Relaxed structures from a DFT study of C at the (11-21)[1-100] symmetric tilt grain boundary in hcp Ru

They can include metastable forms and reference structures, such as a clean host or a free molecule. Learned potentials proposed many of the starting structures, and made any amorphous part.

A slab (CRu159, net moment 2.5 μB), relaxed in r2SCAN with the first 28 atoms held:
160
Lattice="9.3673 0 0 -4.6836 8.9433 0 0 0 37.85" pbc="T T F"
Ru 1.324 0.808 16.659
Ru 6.008 0.808 16.659
Ru -1.018 5.279 16.659
Ru 3.666 5.279 16.659
Ru -0.171 2.824 17.26
Ru 4.512 2.824 17.26
Ru -2.513 7.295 17.26
Ru 2.17 7.295 17.26
Ru 3.639 0.375 17.881
Ru 8.323 0.375 17.881
Ru 1.298 4.847 17.881
Ru 5.981 4.847 17.881
Ru 2.342 2.521 18.608
Ru 7.025 2.521 18.608
Ru 0 6.993 18.608
Ru 4.683 6.993 18.608
Ru 1.017 0.392 19.326
Ru 5.701 0.392 19.326
Ru -1.324 4.863 19.326
Ru 3.359 4.863 19.326
Ru 0.151 2.844 19.934
Ru 4.834 2.844 19.934
Ru -2.191 7.316 19.934
Ru 2.492 7.316 19.934
Ru 3.34 0.829 20.549
Ru 8.024 0.829 20.549
Ru 0.998 5.301 20.549
Ru 5.682 5.301 20.549
Ru 1.372 4.048 6.492
Ru 6.055 4.048 6.492
Ru -0.97 8.519 6.491
Ru 3.713 8.519 6.492
Ru 2.156 1.631 7.057
Ru 6.84 1.631 7.057
Ru -0.185 6.103 7.057
Ru 4.498 6.103 7.057
Ru -0.954 3.68 7.615
Ru 3.73 3.68 7.615
Ru -3.296 8.151 7.615
Ru 1.388 8.151 7.615
Ru -0.177 1.22 8.223
Ru 4.506 1.22 8.223
Ru -2.519 5.691 8.223
Ru 2.165 5.691 8.223
Ru 1.351 3.26 8.921
Ru 6.035 3.26 8.921
Ru -0.991 7.731 8.921
Ru 3.693 7.731 8.921
Ru 2.14 0.818 9.547
Ru 6.823 0.818 9.547
Ru -0.202 5.289 9.547
Ru 4.481 5.289 9.547
Ru -0.976 2.84 10.2
Ru 3.707 2.84 10.2
Ru -3.318 7.311 10.2
Ru 1.366 7.311 10.2
Ru -0.197 0.406 10.841
Ru 4.487 0.406 10.841
Ru -2.538 4.878 10.841
Ru 2.145 4.878 10.841
Ru 1.364 2.434 11.499
Ru 6.047 2.434 11.499
Ru -0.978 6.906 11.499
Ru 3.706 6.906 11.499
Ru -0.194 4.467 12.131
Ru 4.49 4.467 12.131
Ru -2.536 8.939 12.131
Ru 2.148 8.939 12.131
Ru -0.981 2.031 12.766
Ru 3.703 2.031 12.767
Ru -3.322 6.503 12.767
Ru 1.361 6.503 12.766
Ru 2.146 4.062 13.412
Ru 6.83 4.063 13.412
Ru -0.196 8.534 13.412
Ru 4.488 8.534 13.412
Ru 1.364 1.619 14.066
Ru 6.048 1.619 14.066
Ru -0.978 6.091 14.065
Ru 3.706 6.091 14.066
Ru -0.199 3.65 14.715
Ru 4.484 3.651 14.716
Ru -2.541 8.122 14.716
Ru 2.143 8.122 14.716
Ru 3.701 1.198 15.354
Ru 8.385 1.198 15.355
Ru 1.359 5.67 15.355
Ru 6.043 5.67 15.355
Ru 2.177 3.227 15.996
Ru 6.861 3.226 15.995
Ru -0.164 7.698 15.995
Ru 4.519 7.698 15.995
Ru 2.49 3.247 21.214
Ru 7.174 3.248 21.212
Ru 0.148 7.719 21.212
Ru 4.831 7.718 21.211
Ru 5.645 1.221 21.85
Ru 3.303 5.694 21.849
Ru 0.962 1.221 21.85
Ru -1.38 5.693 21.85
Ru 0.178 3.672 22.487
Ru 4.86 3.671 22.485
Ru -2.164 8.144 22.489
Ru 2.52 8.145 22.488
Ru 3.299 1.64 23.14
Ru 7.983 1.639 23.142
Ru 0.957 6.112 23.143
Ru 5.641 6.112 23.14
Ru 2.516 4.082 23.787
Ru 7.201 4.082 23.788
Ru 0.175 8.55 23.793
Ru 4.86 8.555 23.791
Ru 0.956 2.053 24.44
Ru 5.643 2.056 24.429
Ru -1.384 6.522 24.436
Ru 3.3 6.525 24.436
Ru 2.518 0.018 25.076
Ru 7.196 0.019 25.07
Ru 0.172 4.493 25.079
Ru 4.856 4.494 25.071
Ru 3.303 2.453 25.713
Ru 7.985 2.457 25.711
Ru 0.958 6.927 25.719
Ru 5.642 6.928 25.715
Ru 4.86 0.427 26.346
Ru 0.179 0.428 26.372
Ru -2.164 4.895 26.356
Ru 2.516 4.895 26.357
Ru 0.958 2.876 27.014
Ru 5.631 2.873 27.003
Ru -1.384 7.327 27.014
Ru 3.295 7.344 26.998
Ru 2.52 0.829 27.649
Ru 7.198 0.832 27.638
Ru 4.848 5.301 27.649
Ru 0.178 5.305 27.665
Ru -1.367 3.27 28.3
Ru 3.297 3.277 28.294
Ru -3.726 7.758 28.311
Ru 0.949 7.753 28.317
Ru 0.158 1.246 28.94
Ru 4.844 1.262 28.949
Ru -2.166 5.708 28.943
Ru 2.522 5.743 28.915
Ru 5.666 3.699 29.577
Ru -1.37 8.154 29.612
Ru 3.317 8.187 29.562
Ru 0.959 3.647 29.651
Ru 2.571 1.632 30.172
Ru 7.178 1.639 30.172
Ru 4.856 6.141 30.237
Ru 0.132 6.089 30.295
Ru 3.318 4.015 30.823
Ru -1.463 4.069 30.767
Ru -3.74 8.562 30.781
Ru 0.948 8.588 30.817
C 1.519 4.938 31.179
Ru 4.902 2.076 31.359
Ru -2.22 6.52 31.364
Ru 2.541 6.554 31.395

A slab (CRu160, net moment 0.5 μB), relaxed in r2SCAN with the first 28 atoms held:
161
Lattice="9.3673 0 0 -4.6836 8.9433 0 0 0 37.85" pbc="T T F"
Ru 1.324 0.808 16.659
Ru 6.008 0.808 16.659
Ru -1.018 5.279 16.659
Ru 3.666 5.279 16.659
Ru -0.171 2.824 17.26
Ru 4.512 2.824 17.26
Ru -2.513 7.295 17.26
Ru 2.17 7.295 17.26
Ru 3.639 0.375 17.881
Ru 8.323 0.375 17.881
Ru 1.298 4.847 17.881
Ru 5.981 4.847 17.881
Ru 2.342 2.521 18.608
Ru 7.025 2.521 18.608
Ru 0 6.993 18.608
Ru 4.683 6.993 18.608
Ru 1.017 0.392 19.326
Ru 5.701 0.392 19.326
Ru -1.324 4.863 19.326
Ru 3.359 4.863 19.326
Ru 0.151 2.844 19.934
Ru 4.834 2.844 19.934
Ru -2.191 7.316 19.934
Ru 2.492 7.316 19.934
Ru 3.34 0.829 20.549
Ru 8.024 0.829 20.549
Ru 0.998 5.301 20.549
Ru 5.682 5.301 20.549
Ru 1.372 4.048 6.491
Ru 6.055 4.048 6.492
Ru -0.97 8.519 6.492
Ru 3.713 8.519 6.491
Ru 2.156 1.631 7.057
Ru 6.84 1.631 7.057
Ru -0.186 6.103 7.057
Ru 4.498 6.103 7.057
Ru -0.954 3.68 7.615
Ru 3.73 3.68 7.615
Ru -3.296 8.151 7.615
Ru 1.388 8.151 7.615
Ru -0.177 1.22 8.223
Ru 4.506 1.22 8.223
Ru -2.519 5.691 8.223
Ru 2.165 5.691 8.223
Ru 1.351 3.26 8.921
Ru 6.035 3.26 8.921
Ru -0.991 7.731 8.921
Ru 3.693 7.731 8.921
Ru 2.139 0.817 9.547
Ru 6.823 0.818 9.547
Ru -0.202 5.289 9.547
Ru 4.481 5.289 9.547
Ru -0.976 2.84 10.2
Ru 3.707 2.84 10.2
Ru -3.318 7.311 10.2
Ru 1.365 7.311 10.2
Ru -0.197 0.406 10.841
Ru 4.487 0.406 10.841
Ru -2.538 4.878 10.841
Ru 2.145 4.878 10.841
Ru 1.364 2.434 11.499
Ru 6.047 2.434 11.499
Ru -0.978 6.906 11.499
Ru 3.705 6.906 11.499
Ru -0.194 4.467 12.131
Ru 4.49 4.467 12.131
Ru -2.536 8.939 12.131
Ru 2.148 8.939 12.131
Ru -0.981 2.031 12.767
Ru 3.703 2.031 12.766
Ru -3.322 6.502 12.767
Ru 1.361 6.502 12.767
Ru 2.146 4.062 13.412
Ru 6.83 4.062 13.412
Ru -0.196 8.534 13.412
Ru 4.488 8.534 13.412
Ru 1.364 1.619 14.066
Ru 6.048 1.619 14.066
Ru -0.978 6.091 14.066
Ru 3.706 6.091 14.066
Ru -0.199 3.651 14.716
Ru 4.484 3.65 14.716
Ru -2.541 8.122 14.716
Ru 2.143 8.122 14.716
Ru 3.701 1.198 15.354
Ru 8.385 1.198 15.355
Ru 1.359 5.669 15.354
Ru 6.043 5.67 15.354
Ru 2.177 3.226 15.995
Ru 6.861 3.226 15.996
Ru -0.164 7.698 15.995
Ru 4.519 7.698 15.995
Ru 2.49 3.248 21.213
Ru 7.174 3.248 21.213
Ru 0.148 7.719 21.212
Ru 4.832 7.72 21.212
Ru -1.38 5.693 21.85
Ru 3.304 5.693 21.849
Ru 0.962 1.222 21.851
Ru 5.645 1.221 21.851
Ru 0.177 3.672 22.487
Ru 4.861 3.672 22.487
Ru -2.165 8.143 22.488
Ru 2.52 8.144 22.488
Ru 3.299 1.64 23.141
Ru 7.983 1.641 23.141
Ru 0.957 6.111 23.14
Ru 5.64 6.111 23.142
Ru 2.517 4.081 23.788
Ru 7.2 4.079 23.79
Ru 0.175 8.553 23.789
Ru 4.858 8.552 23.79
Ru 0.958 2.053 24.436
Ru 5.641 2.052 24.434
Ru -1.384 6.523 24.434
Ru 3.3 6.523 24.435
Ru 2.516 0.021 25.075
Ru 7.2 0.022 25.075
Ru 0.174 4.493 25.073
Ru 4.858 4.489 25.079
Ru 3.3 2.456 25.714
Ru 7.986 2.458 25.717
Ru 0.958 6.93 25.717
Ru 5.642 6.927 25.716
Ru 0.174 0.425 26.351
Ru 4.856 0.424 26.355
Ru -2.165 4.9 26.352
Ru 2.519 4.89 26.354
Ru 0.947 2.869 27.009
Ru 5.639 2.865 27.023
Ru -1.385 7.34 27.006
Ru 3.297 7.339 27.007
Ru 2.529 0.831 27.648
Ru 4.859 5.306 27.648
Ru 7.207 0.845 27.654
Ru 0.177 5.296 27.652
Ru -1.387 3.29 28.303
Ru 3.304 3.274 28.308
Ru 0.953 7.749 28.296
Ru -3.734 7.756 28.3
Ru 4.839 1.232 28.94
Ru 0.154 1.256 28.937
Ru -2.177 5.725 28.932
Ru 2.505 5.72 28.922
Ru 0.975 3.694 29.624
Ru 5.633 3.694 29.586
Ru 3.315 8.13 29.619
Ru -1.364 8.157 29.613
Ru 7.244 1.594 30.232
Ru 2.504 1.675 30.22
Ru 0.204 6.14 30.227
Ru 4.871 6.147 30.235
Ru -1.409 4.117 30.833
Ru 3.286 4.093 30.798
Ru 0.944 8.538 30.802
Ru -3.718 8.555 30.794
Ru 0.248 2.03 31.371
Ru 4.899 1.991 31.428
Ru 2.526 6.501 31.359
Ru -2.149 6.569 31.36
C 6.484 3.047 31.5
